Sc2VC2 (C2/c)

The starting structure is a guess, made by putting other elements into another crystal's structure, and relaxing or resizing it with learned potentials.

Method
We optimised the atoms and lattice with plane-wave r2SCAN in our DFT code, keeping the symmetry. For comparison we relaxed it with the hybrid HSE06 (our DFT code).

Computing times, on virtual CPUs of a shared AMD EPYC server
Method | k-points | One run
r2SCAN (our DFT code) | 8×8×7 | 2.3 min on 1 CPU
r2SCAN+SOC (our DFT code) | 8×8×7 | 2 min on 2 CPUs
HSE06 (our DFT code) | 8×8×7 | 72 s on 8 CPUs
PBEsol+DMFT (w2dynamics) | 6×8×8 | not given
One run is the wall time to compute the 10-atom cell from scratch, at fixed geometry with those k-points, plus any analysis of its bands, orbitals and charges, which differs between methods. DMFT's k-points and times are for primitive cells, which can have fewer atoms, and one run covers its bands and all the iterations of its loop.

The formation energy's elemental references include diamond-cubic C. The resistivity is only the part that phonons cause in a perfect, ordered crystal, by the Boltzmann equation with harmonic phonons and no thermal expansion. In tests, half of 74 compounds measured 1.1 to 2 times r2SCAN's value, or 1.2 to 2.1 times PBEsol's, in part from their defects. A quarter measured more, carbides often several times as much, and a few about a third less than was computed. The mean over directions is the inverse of the mean conductivity, and is near a polycrystal's value. HSE06 tends to make a metal's bands too wide and its moments too large, so a GGA is often nearer to measurement.

Structure
The crystal is monoclinic (C2/c). Its primitive cell in POSCAR format:
Sc2VC2
1.0
2.7028 -4.8787 -0.003
2.7028 4.8787 -0.003
-1.5706 0 5.1501
C Sc V
4 4 2
Direct
0.8023 0.6437 0.0002
0.1977 0.3563 0.9998
0.3563 0.1977 0.4998
0.6437 0.8023 0.5002
0.9192 0.0808 0.25
0.0808 0.9192 0.75
0.2412 0.7588 0.25
0.7588 0.2412 0.75
0.5464 0.4536 0.25
0.4536 0.5464 0.75

Properties
Method | Formation energy (eV/atom) | Volume per atom (Å³) | Resistivity from phonons at 300 K (mean over directions), in μΩ cm
r2SCAN | −0.708 | 13.58 | 38.8
HSE06 | −0.680 | 13.42 | n/a

It has no band gap in r2SCAN, and the states at the Fermi level are mainly Sc d and V d. It has none in HSE06 either. N12 in the program VASP disagrees on the formation energy, giving −0.463 eV/atom. Dynamical mean-field theory (PBEsol+DMFT in w2dynamics; U = 4.9 eV and J = 0.64 eV on V d) describes the paramagnet at 600 K. Such results depend on U and J. The paramagnet is a Fermi liquid. It has a mass enhancement of 1.1 and no large unscreened d moment.

Stability
At 0 K, r2SCAN finds no imaginary vibration in a supercell of 80 atoms.